Relaxed point defects in AgLiAl2Zn4O8 (P21/c)

Each is one defect in a periodic cell, named by the atoms that it adds and removes. Nearby atoms may have rearranged, and its site needn't be the most stable one. Unless it was free, the lattice is the bulk crystal's, which may come from another functional.

Li in place of one Al atom (Ag8Al15Li9O64Zn32, charge -1, atomic moments summing to 0.9 μB), relaxed in r2SCAN:
128
Lattice="0 10.4689 0 -0.0532 0 10.8945 13.1617 0 -0.0174" pbc="T T T"
O 8.289 1.438 0.668
O 1.574 1.538 0.713
O 8.287 6.636 0.697
O 1.574 6.782 0.706
Li 1.616 3.634 0.845
Li 1.615 8.897 0.841
O 11.559 0.82 0.907
Al 11.623 4.287 0.936
Al 11.613 9.52 0.924
Al 4.8 4.173 1.029
O 11.553 6.058 0.955
Al 4.804 9.407 1.006
Ag 8.178 9.434 1.148
O 4.859 0.696 1.187
Ag 8.183 4.129 1.181
O 4.87 5.927 1.252
Zn 6.611 1.511 1.738
Zn 6.598 6.762 1.719
Zn 3.229 1.592 1.778
Zn 9.925 1.612 1.805
Zn 13.089 1.671 1.792
O 3.326 3.595 1.797
O 10.275 3.601 1.833
O 13.072 3.698 1.764
Zn 3.223 6.844 1.771
Zn 9.942 6.868 1.79
Zn 13.106 6.933 1.791
O 3.327 8.842 1.79
O 10.271 8.811 1.82
O 13.07 8.945 1.753
O 6.155 3.454 1.881
O 6.151 8.667 1.853
O 6.918 0.786 3.474
O 6.961 6.07 3.536
O 2.895 0.981 3.619
O 9.951 0.999 3.585
Zn 0.018 4.3 3.643
O 2.845 6.192 3.589
O 9.81 6.199 3.637
Zn -0.003 9.531 3.644
Zn 9.878 9.564 3.643
O 0.086 1.076 3.668
Zn 6.526 4.12 3.724
Zn 3.19 4.237 3.66
Zn 9.917 4.169 3.688
O 0.054 6.321 3.669
Zn 6.547 9.401 3.684
Zn 3.204 9.491 3.661
O 8.265 8.524 4.149
Ag 5.057 1.512 4.322
O 8.239 3.452 4.28
Ag 4.953 6.754 4.318
Li 8.358 1.526 4.372
Al 8.329 6.773 4.396
Al 1.526 1.657 4.501
O 1.586 3.432 4.484
Al 1.507 6.898 4.494
O 1.59 8.669 4.463
Li 11.513 1.066 4.579
Li 11.501 6.283 4.592
O 11.573 4.169 4.743
O 4.84 9.192 4.736
O 11.56 9.34 4.723
O 4.83 4.057 4.753
O 1.546 6.317 6.149
O 8.256 6.465 6.142
O 1.546 1.065 6.152
O 8.242 1.248 6.3
Li 1.592 4.199 6.285
Li 1.588 9.424 6.272
O 11.541 1.808 6.422
Ag 8.163 3.498 6.415
Al 11.589 3.579 6.391
O 11.512 7.021 6.422
Al 11.59 8.793 6.376
Ag 8.17 9.196 6.376
Al 4.787 3.687 6.48
Al 4.783 8.885 6.472
O 4.821 1.933 6.706
O 4.863 7.138 6.73
Zn 13.089 0.923 7.24
Zn 3.186 1.006 7.211
Zn 9.943 1.001 7.232
Zn 6.517 1.087 7.184
O 13.045 4.156 7.218
Zn 9.894 6.213 7.222
Zn 13.083 6.169 7.239
Zn 3.193 6.253 7.211
Zn 6.59 6.301 7.166
O 13.043 9.373 7.21
O 3.307 9.476 7.235
O 3.31 4.261 7.25
O 10.219 4.256 7.286
O 6.179 4.372 7.324
O 10.245 9.494 7.286
O 6.142 9.612 7.326
O 2.819 1.649 9.038
O 6.933 1.799 9.005
O 2.825 6.881 9.04
O 6.954 7.012 8.991
O 0.033 1.534 9.12
O 9.789 1.647 9.099
Zn -0.004 3.55 9.092
Zn 3.161 3.603 9.105
Zn 9.884 3.64 9.129
O 0.033 6.762 9.122
O 9.773 6.865 9.089
Zn -0.011 8.781 9.091
Zn 3.16 8.836 9.099
Zn 9.876 8.864 9.117
Zn 6.506 3.713 9.177
Zn 6.522 8.93 9.156
O 8.224 4.535 9.641
O 8.225 9.786 9.612
Ag 4.923 1.089 9.752
Al 8.301 1.073 9.843
Ag 4.935 6.33 9.776
O 1.561 4.417 9.931
Al 8.3 6.289 9.863
O 1.558 9.652 9.919
Al 1.48 0.955 9.956
Li 11.486 1.592 10.045
Al 1.484 6.189 9.954
Li 11.483 6.818 10.046
O 11.54 3.712 10.175
O 4.809 3.833 10.187
O 11.529 8.914 10.169
O 4.819 9.033 10.168

Ag in place of one O atom (Ag9Al16Li8O63Zn32, charge +1), relaxed in r2SCAN:
128
Lattice="0 10.4689 0 -0.0532 0 10.8945 13.1617 0 -0.0174" pbc="T T T"
Ag 7.996 2.439 0.454
O 8.268 6.764 0.643
O 1.536 1.58 0.679
O 1.567 6.758 0.698
Li 1.614 3.691 0.842
Li 1.606 8.854 0.844
O 11.579 0.82 0.935
Al 11.611 4.278 0.948
Al 11.592 9.515 0.91
Al 4.839 4.197 1.031
O 11.505 6.051 0.957
Al 4.803 9.415 1.003
Ag 8.185 10.219 1.11
O 4.738 0.7 1.224
O 4.925 5.956 1.236
Ag 8.317 4.726 1.668
Zn 3.216 6.792 1.745
Zn 6.569 6.951 1.666
Zn 9.955 7.006 1.734
Zn 3.127 1.638 1.761
Zn 10.027 1.599 1.824
Zn 13.112 1.705 1.792
O 3.358 3.625 1.796
O 13.071 3.722 1.773
Zn 13.101 6.889 1.779
O 3.368 8.779 1.793
O 6.28 8.873 1.82
O 13.016 8.9 1.76
O 10.145 8.951 1.772
O 6.203 3.473 1.91
O 10.286 3.559 1.888
Zn 6.283 1.499 2.01
O 6.995 6.099 3.472
O 2.819 0.938 3.568
O 2.871 6.187 3.588
O 9.827 6.239 3.595
Zn 0.021 9.516 3.629
Zn 3.175 9.451 3.635
O 6.91 0.833 3.706
O 9.808 0.988 3.676
O 0.051 1.069 3.659
Zn 3.186 4.235 3.671
Zn 0.041 4.304 3.652
O 0.071 6.31 3.659
Zn 6.534 9.348 3.744
Zn 9.913 9.449 3.67
Zn 6.517 4.183 3.78
Zn 9.964 4.213 3.752
O 8.253 3.33 4.181
O 8.257 8.548 4.181
Ag 4.97 6.758 4.275
Ag 4.819 1.479 4.399
Al 8.333 1.575 4.427
Al 8.349 6.796 4.376
Al 1.494 1.641 4.503
O 1.592 3.412 4.482
Al 1.52 6.88 4.491
O 1.584 8.652 4.464
Li 11.543 1.009 4.586
Li 11.541 6.284 4.576
O 4.833 9.239 4.729
O 11.557 9.361 4.715
O 4.844 4.01 4.756
O 11.592 4.18 4.765
O 1.567 1.045 6.146
O 8.295 1.194 6.146
O 1.556 6.286 6.138
O 8.275 6.383 6.091
Li 1.602 4.168 6.301
Li 1.597 9.4 6.277
O 11.577 1.781 6.359
Al 11.631 3.552 6.4
O 11.531 6.994 6.39
Al 11.617 8.762 6.363
Al 4.773 3.657 6.489
Al 4.766 8.867 6.461
Ag 8.176 3.66 6.599
Ag 8.155 8.886 6.563
O 4.843 1.903 6.716
O 4.856 7.111 6.66
Zn 6.545 1.012 7.039
Zn 10.004 0.916 7.103
Zn 6.581 6.291 7.106
Zn 13.114 0.902 7.235
Zn 3.189 0.976 7.239
O 13.068 4.133 7.235
Zn 13.104 6.147 7.233
Zn 3.192 6.227 7.205
Zn 9.932 6.167 7.181
O 3.303 9.449 7.239
O 13.053 9.355 7.203
O 3.309 4.229 7.267
O 10.261 4.212 7.302
O 6.15 4.372 7.316
O 10.255 9.432 7.262
O 6.132 9.575 7.318
O 7.004 1.74 8.84
O 9.856 1.557 8.974
O 2.825 6.875 9.03
O 6.944 6.897 8.957
O 0.052 1.52 9.099
O 2.875 1.612 9.069
Zn 0.002 3.533 9.114
Zn 3.171 3.572 9.132
Zn 9.898 3.585 9.123
Zn 6.497 3.672 9.11
O 0.031 6.744 9.113
O 9.776 6.74 9.066
Zn 9.921 8.731 9.078
Zn -0.004 8.763 9.091
Zn 3.15 8.83 9.11
Zn 6.479 8.816 9.139
Al 8.361 0.865 9.512
O 8.233 9.611 9.539
Ag 4.894 6.282 9.721
Ag 5.029 1.088 9.79
O 8.216 4.418 9.808
Al 1.493 0.943 9.944
O 1.574 4.405 9.929
Al 1.484 6.175 9.939
Al 8.293 6.216 9.858
O 1.554 9.638 9.94
Li 11.518 1.549 10.022
Li 11.496 6.744 10.026
O 11.524 3.661 10.2
O 4.859 3.793 10.201
O 11.523 8.884 10.169
O 4.823 9.036 10.174

Ag in place of one O atom (Ag9Al16Li8O63Zn32, charge +3), loosely relaxed in r2SCAN:
128
Lattice="0 10.4689 0 -0.0532 0 10.8945 13.1617 0 -0.0174" pbc="T T T"
O 1.556 1.6 0.624
O 8.284 6.621 0.724
O 1.569 6.77 0.678
Li 1.622 3.708 0.807
Li 1.62 8.872 0.809
O 11.598 0.825 0.939
Al 11.662 4.323 0.89
O 11.557 6.078 0.934
Ag 8.226 8.976 0.875
Al 11.632 9.507 0.907
Al 4.783 4.235 0.963
Al 4.793 9.392 0.994
Ag 8.226 3.784 1.098
O 4.76 0.682 1.222
O 4.871 5.971 1.198
Ag 8.175 1.024 1.358
Zn 3.098 1.6 1.735
Zn 3.19 6.819 1.744
Zn 6.554 6.76 1.735
Zn 0.056 1.686 1.793
O 3.375 3.584 1.784
O 10.273 3.659 1.835
O 13.055 3.694 1.761
Zn 9.989 6.838 1.793
Zn 13.138 6.921 1.782
O 6.223 8.748 1.825
O 3.349 8.801 1.785
O 10.236 8.859 1.807
O 13.062 8.932 1.751
O 6.195 3.584 1.867
Zn 10.546 1.797 2.158
Zn 5.852 1.764 2.265
O 2.811 0.943 3.547
O 7.011 0.858 3.504
O 0.029 1.083 3.641
Zn 0.034 4.319 3.64
O 6.966 6.143 3.559
O 2.864 6.18 3.576
Zn 3.166 9.448 3.628
Zn 0.041 9.516 3.626
O 9.823 0.987 3.704
Zn 3.191 4.23 3.651
Zn 9.9 4.309 3.741
O 0.061 6.32 3.652
O 9.805 6.274 3.652
Zn 6.531 9.368 3.697
Zn 9.947 9.413 3.686
Zn 6.554 4.259 3.793
O 8.253 3.338 4.118
O 8.252 8.603 4.169
Ag 4.902 6.754 4.315
Al 8.332 1.604 4.438
O 1.589 3.425 4.45
Al 8.33 6.853 4.419
Al 1.484 1.66 4.484
Al 1.515 6.885 4.483
O 1.593 8.656 4.46
Ag 4.757 1.41 4.564
Li 11.545 6.305 4.598
Li 11.58 0.955 4.682
O 4.873 3.924 4.714
O 11.557 4.158 4.706
O 4.862 9.347 4.713
O 11.576 9.386 4.717
O 1.546 1.059 6.119
O 1.552 6.313 6.131
O 8.27 6.48 6.141
O 8.25 1.246 6.157
Li 1.602 4.208 6.266
Li 1.597 9.41 6.27
O 11.549 1.809 6.381
Al 11.619 3.58 6.362
O 11.522 7.033 6.4
Al 11.621 8.796 6.37
Al 4.782 8.932 6.444
Al 4.788 3.7 6.478
Ag 8.17 3.761 6.558
Ag 8.167 8.956 6.585
O 4.875 7.179 6.651
O 4.855 1.953 6.779
Zn 9.976 0.992 7.139
Zn 6.544 1.087 7.14
Zn 13.108 0.924 7.226
Zn 3.16 1.017 7.208
O 13.058 4.161 7.187
O 3.319 4.289 7.217
Zn 9.935 6.221 7.209
Zn 13.105 6.174 7.228
Zn 3.193 6.282 7.18
Zn 6.579 6.347 7.151
O 13.058 9.384 7.199
O 3.315 9.499 7.218
O 10.25 4.258 7.259
O 6.163 4.419 7.309
O 10.257 9.51 7.254
O 6.147 9.639 7.314
O 9.823 1.638 9.043
O 2.823 1.674 9.01
O 6.937 1.798 9
O 2.825 6.91 9.009
O 6.954 6.968 9.013
Zn 9.946 8.797 9.045
O 0.021 1.542 9.083
Zn 0.014 3.553 9.057
Zn 3.149 3.626 9.07
Zn 6.498 3.742 9.137
Zn 9.92 3.67 9.091
O 0.025 6.778 9.102
O 9.768 6.822 9.095
Zn 0.009 8.783 9.077
Zn 3.143 8.862 9.08
Zn 6.446 8.863 9.104
Al 8.332 0.966 9.529
O 8.227 9.71 9.583
O 8.234 4.475 9.731
Ag 4.88 6.337 9.694
Ag 4.891 1.089 9.752
Al 1.474 0.966 9.892
O 1.563 4.433 9.903
Al 1.482 6.203 9.915
Al 8.304 6.24 9.878
O 1.559 9.668 9.915
Li 11.523 1.592 10.02
Li 11.506 6.804 10.019
O 11.539 3.689 10.164
O 4.827 3.817 10.156
O 11.525 8.937 10.156
O 4.819 9.084 10.157

Ag in place of one O atom (Ag9Al16Li8O63Zn32, charge +2, atomic moments summing to 0.7 μB), loosely relaxed in r2SCAN:
128
Lattice="0 10.4689 0 -0.0532 0 10.8945 13.1617 0 -0.0174" pbc="T T T"
O 1.546 1.591 0.638
O 8.285 6.568 0.715
O 1.566 6.772 0.68
Li 1.617 3.704 0.812
Li 1.618 8.876 0.809
Ag 8.224 8.931 0.768
O 11.61 0.818 0.946
Al 11.664 4.327 0.902
O 11.564 6.085 0.932
Al 11.63 9.503 0.912
Ag 8.212 3.71 0.974
Al 4.773 4.247 0.983
Al 4.794 9.386 1.005
O 4.744 0.676 1.245
O 4.86 5.986 1.202
Ag 8.109 0.974 1.346
Zn 3.091 1.603 1.747
Zn 6.569 6.751 1.727
Zn 0.032 1.694 1.806
O 3.352 3.593 1.788
O 13.073 3.706 1.763
Zn 3.185 6.827 1.751
Zn 9.976 6.827 1.788
Zn 13.132 6.927 1.786
O 6.21 8.727 1.838
O 3.335 8.806 1.786
O 10.25 8.83 1.804
O 13.072 8.937 1.751
O 6.161 3.611 1.907
O 10.29 3.682 1.85
Zn 10.434 1.792 2.06
Zn 5.864 1.782 2.244
O 6.992 0.854 3.517
O 2.819 0.95 3.565
Zn 0.031 4.316 3.643
O 6.965 6.148 3.564
O 2.857 6.181 3.581
Zn 0.039 9.525 3.626
Zn 3.169 9.453 3.63
O 9.823 0.99 3.683
O 0.041 1.087 3.656
Zn 3.195 4.231 3.661
Zn 9.9 4.295 3.723
O 0.061 6.323 3.657
O 9.808 6.267 3.655
Zn 6.537 9.361 3.69
Zn 9.944 9.425 3.654
Zn 6.558 4.261 3.792
O 8.251 3.336 4.126
O 8.261 8.6 4.166
Ag 4.906 6.763 4.303
Al 8.334 1.599 4.422
Al 8.335 6.852 4.418
Al 1.491 1.662 4.499
O 1.589 3.429 4.462
Al 1.512 6.888 4.49
O 1.591 8.66 4.465
Ag 4.783 1.41 4.563
Li 11.537 6.298 4.597
Li 11.561 0.972 4.661
O 4.867 3.939 4.727
O 11.56 4.164 4.713
O 4.857 9.332 4.713
O 11.574 9.389 4.708
O 1.557 1.073 6.141
O 8.26 1.243 6.139
O 1.551 6.311 6.138
O 8.273 6.475 6.14
Li 1.599 4.205 6.277
Li 1.599 9.422 6.273
O 11.542 1.808 6.385
Al 11.613 3.58 6.366
O 11.527 7.035 6.397
Al 11.62 8.8 6.36
Al 4.779 8.926 6.444
Al 4.79 3.697 6.486
Ag 8.166 3.746 6.552
Ag 8.164 8.962 6.565
O 4.867 7.172 6.653
O 4.865 1.949 6.78
Zn 6.573 1.079 7.147
Zn 13.098 0.927 7.227
Zn 3.18 1.017 7.23
Zn 9.955 0.988 7.163
O 13.056 4.158 7.197
O 3.314 4.277 7.23
Zn 9.934 6.226 7.212
Zn 13.098 6.171 7.23
Zn 3.196 6.272 7.188
Zn 6.582 6.352 7.151
O 13.06 9.385 7.194
O 3.312 9.496 7.221
O 10.263 9.507 7.245
O 10.254 4.268 7.264
O 6.156 4.429 7.316
O 6.139 9.638 7.308
O 9.823 1.635 9.044
O 2.854 1.658 9.042
O 6.965 1.809 8.963
O 2.829 6.906 9.014
O 6.96 6.988 9.005
Zn 9.94 8.82 9.045
O 0.036 1.544 9.085
Zn 0.01 3.556 9.07
Zn 3.158 3.614 9.086
Zn 9.924 3.647 9.087
Zn 6.495 3.73 9.135
O 0.031 6.779 9.102
O 9.776 6.837 9.093
Zn 0.008 8.788 9.072
Zn 3.154 8.858 9.086
Zn 6.462 8.893 9.109
O 8.233 9.739 9.51
Al 8.333 1.01 9.656
O 8.238 4.488 9.667
Ag 4.903 6.335 9.699
Ag 4.961 1.107 9.786
Al 1.484 0.963 9.903
O 1.566 4.431 9.906
Al 1.486 6.202 9.918
Al 8.308 6.243 9.863
O 1.561 9.663 9.913
Li 11.52 1.581 10.023
Li 11.505 6.817 10.021
O 11.543 3.688 10.174
O 4.827 3.825 10.174
O 11.531 8.943 10.152
O 4.821 9.085 10.164

Ag in place of one Zn atom (Ag9Al16Li8O64Zn31, charge -1), relaxed in r2SCAN:
128
Lattice="0 10.4689 0 -0.0532 0 10.8945 13.1617 0 -0.0174" pbc="T T T"
O 8.633 1.503 0.536
O 1.539 1.598 0.683
O 1.532 6.739 0.7
O 8.265 6.676 0.688
Li 1.607 3.687 0.827
Li 1.594 8.857 0.841
Al 11.623 4.304 0.94
O 11.526 6.073 0.949
Al 11.619 9.516 0.93
O 11.611 0.813 0.958
Al 4.792 4.206 1.034
Al 4.724 9.329 1.033
Ag 8.165 4.025 1.097
Ag 8.108 9.415 1.082
O 4.589 0.588 1.204
O 4.83 5.969 1.203
Ag 6.632 1.319 1.331
Zn 6.572 6.732 1.723
Zn 3.144 1.651 1.795
Zn 10.046 1.653 1.818
Zn 13.125 1.714 1.802
O 3.302 3.638 1.802
O 13.08 3.738 1.77
Zn 3.167 6.781 1.782
Zn 9.911 6.88 1.765
Zn 13.09 6.911 1.799
O 3.258 8.751 1.824
O 10.245 8.844 1.812
O 13.056 8.919 1.771
O 6.148 3.599 1.914
O 10.3 3.622 1.872
O 6.095 8.648 1.914
O 2.835 0.974 3.623
O 9.812 0.987 3.649
O 6.972 6.072 3.555
O 2.84 6.184 3.622
O 9.806 6.237 3.635
Zn 0.022 9.537 3.641
O 6.949 0.792 3.7
O 0.056 1.09 3.678
Zn 6.542 4.133 3.721
Zn 3.2 4.238 3.687
Zn 9.901 4.24 3.686
Zn 0.024 4.317 3.651
O 0.051 6.333 3.683
Zn 6.513 9.389 3.711
Zn 3.185 9.485 3.653
Zn 9.896 9.457 3.652
Ag 4.96 1.578 4.167
O 8.268 3.319 4.215
O 8.252 8.543 4.176
Ag 4.954 6.764 4.324
Al 8.323 1.558 4.413
Al 8.324 6.794 4.405
Al 1.497 1.666 4.527
O 1.577 3.436 4.493
Al 1.504 6.901 4.515
O 1.576 8.673 4.493
Li 11.518 1.027 4.587
Li 11.507 6.278 4.593
O 11.563 4.185 4.733
O 11.554 9.385 4.716
O 4.846 4.059 4.768
O 4.812 9.223 4.751
O 8.267 6.44 6.139
O 1.559 1.079 6.172
O 8.303 1.221 6.153
O 1.549 6.309 6.163
Li 1.599 4.199 6.297
Li 1.6 9.44 6.291
O 11.563 1.807 6.362
Al 11.606 3.579 6.375
O 11.523 7.028 6.398
Al 11.604 8.797 6.365
Al 4.787 3.672 6.488
Al 4.771 8.909 6.485
Ag 8.128 8.968 6.531
Ag 8.145 3.696 6.582
O 4.865 1.919 6.686
O 4.853 7.156 6.727
Zn 6.587 1.09 7.122
Zn 13.094 0.931 7.237
Zn 3.222 1.015 7.222
Zn 9.965 0.97 7.154
O 13.055 4.149 7.212
Zn 3.201 6.239 7.225
Zn 9.914 6.224 7.225
Zn 13.084 6.164 7.236
Zn 6.577 6.319 7.166
O 13.049 9.38 7.204
O 3.302 4.24 7.252
O 10.266 4.275 7.284
O 3.295 9.484 7.254
O 10.253 9.479 7.261
O 6.118 9.646 7.346
O 6.127 4.405 7.365
O 7.027 1.807 8.926
O 9.875 1.641 8.976
O 2.813 6.884 9.041
O 6.969 7.04 8.973
O 0.055 1.532 9.106
O 2.874 1.623 9.062
Zn -0.008 3.542 9.091
Zn 3.171 3.582 9.114
Zn 9.897 3.633 9.112
O 0.02 6.767 9.113
O 9.786 6.872 9.088
Zn -0.004 8.789 9.089
Zn 3.16 8.838 9.115
Zn 9.894 8.866 9.096
Zn 6.523 3.701 9.193
Zn 6.506 8.962 9.18
O 8.244 4.554 9.619
O 8.247 9.789 9.578
Ag 4.948 6.321 9.746
Ag 5.038 1.114 9.835
Al 8.405 1.075 9.758
O 1.56 4.412 9.906
Al 1.471 6.181 9.937
Al 8.302 6.306 9.858
O 1.555 9.652 9.939
Al 1.501 0.958 9.951
Li 11.506 1.576 10.045
Li 11.484 6.827 10.043
O 11.541 3.698 10.189
O 4.816 3.829 10.193
O 11.534 8.934 10.17
O 4.81 8.976 10.193

Ag in place of one Al atom (Ag9Al15Li8O64Zn32, charge -2), loosely relaxed in r2SCAN:
128
Lattice="0 10.4689 0 -0.0532 0 10.8945 13.1617 0 -0.0174" pbc="T T T"
O 8.283 1.428 0.675
O 1.588 1.54 0.719
O 8.291 6.644 0.673
O 1.576 6.798 0.705
O 11.615 0.82 0.825
Li 1.613 3.629 0.839
Li 1.618 8.901 0.836
Al 11.641 4.301 0.9
O 11.573 6.069 0.922
Al 11.622 9.523 0.89
Al 4.772 4.172 1.031
Al 4.797 9.397 1.012
O 4.847 0.68 1.208
Ag 8.135 4.147 1.161
O 4.85 5.924 1.244
Ag 8.169 9.442 1.16
Zn 9.958 1.669 1.645
Zn 6.604 1.523 1.728
Zn 6.602 6.727 1.7
O 13.076 8.953 1.737
Zn 3.24 1.599 1.807
Zn 13.086 1.674 1.784
O 3.297 3.603 1.801
O 10.281 3.629 1.768
O 13.076 3.704 1.751
Zn 9.944 6.846 1.762
Zn 3.223 6.854 1.781
Zn 13.102 6.943 1.782
O 6.13 8.621 1.832
O 3.314 8.848 1.794
O 10.29 8.78 1.763
O 6.111 3.438 1.878
O 10.253 0.884 3.317
O 6.9 0.691 3.403
O 6.954 6.039 3.51
O 0.141 1.071 3.646
Zn 9.93 4.164 3.648
Zn 0.027 4.3 3.632
O 2.852 6.2 3.595
O 9.842 6.201 3.615
Zn 0.016 9.534 3.625
Zn 9.936 9.456 3.611
O 2.963 1.012 3.654
Zn 6.542 4.065 3.743
Zn 3.202 4.244 3.663
O 0.062 6.326 3.655
Zn 6.534 9.317 3.672
Zn 3.215 9.526 3.66
O 8.278 8.461 4.043
O 8.27 3.495 4.202
Ag 4.987 6.736 4.331
Al 8.335 6.723 4.363
O 1.601 8.678 4.449
Ag 5.282 1.476 4.536
Al 1.563 1.665 4.493
O 1.593 3.439 4.479
Al 1.51 6.91 4.483
Li 11.596 1.045 4.576
Li 11.509 6.277 4.581
O 11.589 4.155 4.724
O 4.826 9.174 4.744
O 11.595 9.317 4.72
Ag 8.781 1.214 4.78
O 4.82 4.074 4.766
O 1.526 1.055 6.134
O 1.529 6.343 6.141
O 8.249 6.506 6.12
Ag 8.119 9.254 6.236
Li 1.576 4.22 6.262
Li 1.575 9.417 6.254
O 11.552 1.81 6.435
Al 11.595 3.581 6.378
O 11.516 7.021 6.408
Al 11.591 8.791 6.38
Al 4.741 3.728 6.492
Ag 8.11 3.682 6.473
Al 4.757 8.877 6.479
O 4.737 1.972 6.73
O 4.835 7.133 6.733
O 8.118 1.338 6.772
Zn 6.59 6.32 7.14
Zn 13.086 0.918 7.24
Zn 3.131 1.002 7.218
O 13.064 4.157 7.195
O 3.247 4.283 7.244
Zn 9.88 6.232 7.192
Zn 13.071 6.165 7.234
Zn 3.163 6.269 7.215
O 13.054 9.37 7.205
O 3.275 9.476 7.232
Zn 9.95 0.991 7.281
O 10.275 4.298 7.293
O 10.256 9.488 7.288
Zn 6.357 1.08 7.371
O 6.069 4.433 7.395
O 6.086 9.598 7.362
O 2.767 1.678 9.023
O 2.816 6.891 9.047
O 6.952 7.011 8.976
O 0.026 1.542 9.111
Zn -0.003 3.563 9.07
Zn 3.141 3.63 9.097
Zn 9.873 3.637 9.093
O 0.033 6.766 9.113
O 9.77 6.869 9.069
Zn -0.013 8.784 9.084
Zn 3.156 8.844 9.103
Zn 9.856 8.869 9.098
O 9.781 1.657 9.161
O 6.817 1.803 9.18
Zn 6.494 3.728 9.194
Zn 6.519 8.921 9.165
O 8.224 4.542 9.632
O 8.212 9.787 9.617
Ag 4.792 1.094 9.806
Al 8.269 1.076 9.847
Ag 4.939 6.326 9.774
Al 8.302 6.292 9.843
O 1.546 4.428 9.939
O 1.552 9.662 9.918
Al 1.458 0.964 9.964
Li 11.492 1.621 10.011
Al 1.475 6.198 9.957
Li 11.474 6.828 10.021
O 11.549 3.727 10.142
O 11.528 8.903 10.142
O 4.766 3.85 10.189
O 4.805 9.028 10.173

Ag in place of one Al atom (Ag9Al15Li8O64Zn32, charge -1, atomic moments summing to 0.9 μB), loosely relaxed in r2SCAN:
128
Lattice="0 10.4689 0 -0.0532 0 10.8945 13.1617 0 -0.0174" pbc="T T T"
O 8.281 1.398 0.712
O 1.593 1.535 0.712
O 8.293 6.636 0.678
O 1.582 6.79 0.703
Li 1.627 3.636 0.834
Li 1.625 8.894 0.831
O 11.605 0.819 0.861
Al 11.655 4.299 0.886
O 11.582 6.065 0.918
Al 11.633 9.519 0.88
Al 4.787 4.16 1.04
Al 4.808 9.391 1.029
Ag 8.142 4.126 1.139
Ag 8.165 9.396 1.127
O 4.881 0.671 1.268
O 4.865 5.913 1.261
Zn 9.969 1.674 1.654
O 13.085 3.704 1.744
Zn 6.609 6.718 1.707
Zn 9.955 6.836 1.741
O 10.292 8.776 1.744
O 13.078 8.949 1.735
Zn 6.627 1.507 1.79
Zn 3.24 1.591 1.798
Zn 13.105 1.681 1.779
O 3.311 3.591 1.809
O 10.294 3.625 1.76
Zn 3.224 6.838 1.779
Zn 13.113 6.938 1.78
O 3.321 8.836 1.797
O 6.129 3.427 1.894
O 6.146 8.62 1.857
O 10.119 0.869 3.357
O 6.92 0.701 3.504
O 6.979 6.036 3.525
O 2.928 0.993 3.644
O 0.114 1.07 3.645
Zn 9.973 4.218 3.614
Zn 0.04 4.307 3.624
O 2.861 6.198 3.602
O 9.847 6.231 3.617
Zn 9.955 9.404 3.577
Zn 0.024 9.526 3.622
Zn 6.545 4.08 3.741
Zn 3.204 4.241 3.668
O 0.067 6.326 3.655
Zn 6.525 9.312 3.687
Zn 3.204 9.502 3.66
O 8.314 3.446 4.087
O 8.286 8.489 4.095
Ag 4.992 6.729 4.339
Ag 5.124 1.475 4.437
Al 8.344 6.743 4.383
Al 1.54 1.663 4.495
O 1.592 3.435 4.477
Al 1.514 6.903 4.489
O 1.594 8.672 4.459
Li 11.585 1.026 4.563
Li 11.526 6.292 4.588
O 11.593 4.156 4.715
O 4.827 9.184 4.744
O 11.579 9.339 4.713
Ag 8.727 1.283 4.785
O 4.838 4.054 4.763
O 1.512 1.061 6.138
O 1.527 6.333 6.145
O 8.247 6.479 6.131
Ag 8.064 3.792 6.31
Li 1.574 4.213 6.267
Ag 8.126 9.245 6.274
Li 1.571 9.421 6.266
O 11.508 1.801 6.411
Al 11.579 3.579 6.368
O 11.505 7.032 6.411
Al 11.579 8.803 6.375
Al 4.753 3.711 6.494
Al 4.76 8.887 6.481
O 8.109 1.456 6.726
O 4.754 1.957 6.73
O 4.837 7.141 6.73
Zn 13.067 0.925 7.236
Zn 3.129 1.012 7.214
O 13.042 4.151 7.19
O 3.263 4.28 7.241
Zn 9.889 6.218 7.207
Zn 13.067 6.166 7.232
Zn 3.165 6.266 7.216
Zn 6.575 6.323 7.163
O 13.035 9.38 7.201
O 3.284 9.486 7.239
Zn 9.93 1.018 7.322
O 10.234 4.272 7.267
O 10.231 9.517 7.267
O 6.113 9.603 7.347
Zn 6.361 1.083 7.39
O 6.093 4.415 7.388
O 2.773 1.679 9.023
O 2.825 6.894 9.047
O 6.947 7.014 8.988
O 0.021 1.537 9.108
Zn 0.007 3.558 9.063
Zn 3.151 3.63 9.098
Zn 9.877 3.644 9.089
O 0.038 6.766 9.109
O 9.771 6.873 9.071
Zn 0 8.781 9.076
Zn 3.166 8.847 9.11
Zn 9.864 8.87 9.092
O 9.769 1.656 9.179
O 6.824 1.789 9.189
Zn 6.499 3.72 9.196
Zn 6.517 8.924 9.168
O 8.226 4.54 9.627
O 8.218 9.788 9.606
Ag 4.932 6.326 9.787
Al 8.302 6.29 9.844
Ag 4.784 1.11 9.851
Al 8.264 1.07 9.881
O 1.551 4.427 9.931
O 1.556 9.66 9.916
Al 1.461 0.961 9.955
Li 11.497 1.617 10.025
Al 1.482 6.197 9.952
Li 11.484 6.83 10.016
O 11.552 3.722 10.131
O 11.533 8.917 10.128
O 4.779 3.843 10.197
O 4.818 9.046 10.186
